Relaxed structures: Im-3m Fe(110) on P42/mnm GeO2(110)

6 cells of Fe(110) on 2 of GeO2(110), with [001] along [001]; the film is strained by +2.7% and +0.7% in the plane and −1.9% along its normal. The learned potential PET-MAD placed the film on the substrate, for up to three pairs of terminations. DFT then relaxed up to 6 Å on each side of the interface, with the rest of the substrate held and the rest of the film rigid, and the same atoms of each slab alone.

The interface (Fe36Ge24O48), relaxed in r2SCAN+rVV10:
108
Lattice="2.8753 0 0 0 12.4438 0 0 0 43.2" pbc="T T F"
O 2.872 0.003 6.913
O 2.872 6.225 6.913
O 1.437 1.957 8.011
O 1.436 4.259 8.002
Ge 1.435 6.22 7.988
O 1.437 8.179 8.011
O 1.436 10.481 8.002
Ge 1.435 12.442 7.988
Ge 2.874 3.109 8.298
Ge 2.874 9.331 8.298
O 0 6.217 9.353
O 0 12.438 9.353
O 2.875 3.111 10.095
O 2.875 9.333 10.095
Ge 2.875 -0.001 11.225
Ge 2.875 6.221 11.225
O 1.437 1.223 11.279
Ge 1.437 3.11 11.334
O 1.438 4.997 11.283
O 1.437 7.445 11.279
Ge 1.437 9.332 11.334
O 1.438 11.219 11.283
O 0 3.111 12.491
O 0 9.333 12.491
O 0 0 13.181
O 0 6.222 13.181
Ge 1.438 0 14.392
O 1.438 1.901 14.392
Ge 0 3.111 14.392
O 1.438 4.321 14.392
Ge 1.438 6.222 14.392
O 1.438 8.123 14.392
Ge 0 9.333 14.392
O 1.438 10.543 14.392
O 0 0 15.602
O 0 6.222 15.602
O 0 3.111 16.293
O 0 9.333 16.293
Ge 0 0 17.503
O 1.438 1.21 17.503
Ge 1.438 3.111 17.503
O 1.438 5.012 17.503
Ge 0 6.222 17.503
O 1.438 7.432 17.503
Ge 1.438 9.333 17.503
O 1.438 11.234 17.503
O 0 3.111 18.713
O 0 9.333 18.713
O 0 0 19.403
O 0 6.222 19.403
O 1.434 1.903 20.622
Ge 2.872 3.112 20.575
O 1.434 4.316 20.587
Ge 1.439 6.216 20.64
O 1.45 8.123 20.604
Ge 0.011 9.335 20.574
O 1.45 10.54 20.584
Ge 1.437 12.441 20.64
O 0.002 6.186 21.858
O 2.873 12.424 21.858
O 2.874 3.158 22.461
O 2.873 9.391 22.462
O 1.438 1.267 23.637
Ge 1.435 3.129 23.62
O 1.436 7.489 23.645
Ge 1.438 9.352 23.62
Ge 2.862 0.041 23.834
O 1.44 4.994 23.787
Ge 0.013 6.262 23.834
O 1.435 11.217 23.786
O 2.865 3.063 24.91
O 0.009 9.285 24.91
Fe 2.267 1.738 26.404
Fe 2.077 6 26.371
Fe 0.61 7.961 26.403
Fe 0.8 12.221 26.37
Fe 0.636 4.01 26.537
Fe 2.24 10.231 26.538
Fe 0.753 1.868 28.414
Fe 0.691 6.026 28.426
Fe 2.125 8.089 28.414
Fe 2.186 12.248 28.426
Fe 2.142 3.948 28.466
Fe 0.735 10.169 28.467
Fe 2.163 1.867 30.426
Fe 0.717 3.954 30.444
Fe 2.15 6.027 30.429
Fe 0.714 8.089 30.426
Fe 2.16 10.176 30.444
Fe 0.728 12.249 30.428
Fe 0.72 1.875 32.429
Fe 2.158 3.949 32.429
Fe 0.72 6.023 32.429
Fe 2.158 8.097 32.429
Fe 0.72 10.171 32.429
Fe 2.158 12.245 32.429
Fe 2.158 1.875 34.409
Fe 0.72 3.949 34.409
Fe 2.158 6.023 34.409
Fe 0.72 8.097 34.409
Fe 2.158 10.171 34.409
Fe 0.72 12.245 34.409
Fe 0.72 1.875 36.39
Fe 2.158 3.949 36.39
Fe 0.72 6.023 36.39
Fe 2.158 8.097 36.39
Fe 0.72 10.171 36.39
Fe 2.158 12.245 36.39

The strained slab of Im-3m Fe(110) alone (Fe36), relaxed in r2SCAN+rVV10:
36
Lattice="2.8753 0 0 0 12.4438 0 0 0 23.04" pbc="T T F"
Fe 2.163 1.831 6.579
Fe 0.725 3.905 6.579
Fe 2.163 5.978 6.579
Fe 0.725 8.052 6.579
Fe 2.163 10.126 6.579
Fe 0.725 12.2 6.579
Fe 0.725 1.831 8.53
Fe 2.163 3.905 8.53
Fe 0.725 5.979 8.53
Fe 2.163 8.053 8.53
Fe 0.725 10.127 8.53
Fe 2.163 12.2 8.53
Fe 2.163 1.831 10.526
Fe 0.725 3.905 10.526
Fe 2.163 5.979 10.526
Fe 0.725 8.053 10.526
Fe 2.163 10.127 10.526
Fe 0.725 12.201 10.526
Fe 0.725 1.831 12.51
Fe 2.163 3.905 12.51
Fe 0.725 5.979 12.51
Fe 2.163 8.053 12.51
Fe 0.725 10.127 12.51
Fe 2.163 12.2 12.51
Fe 2.163 1.831 14.491
Fe 0.725 3.905 14.491
Fe 2.163 5.979 14.491
Fe 0.725 8.053 14.491
Fe 2.163 10.127 14.491
Fe 0.725 12.2 14.491
Fe 0.725 1.831 16.471
Fe 2.163 3.905 16.471
Fe 0.725 5.979 16.471
Fe 2.163 8.053 16.471
Fe 0.725 10.127 16.471
Fe 2.163 12.2 16.471
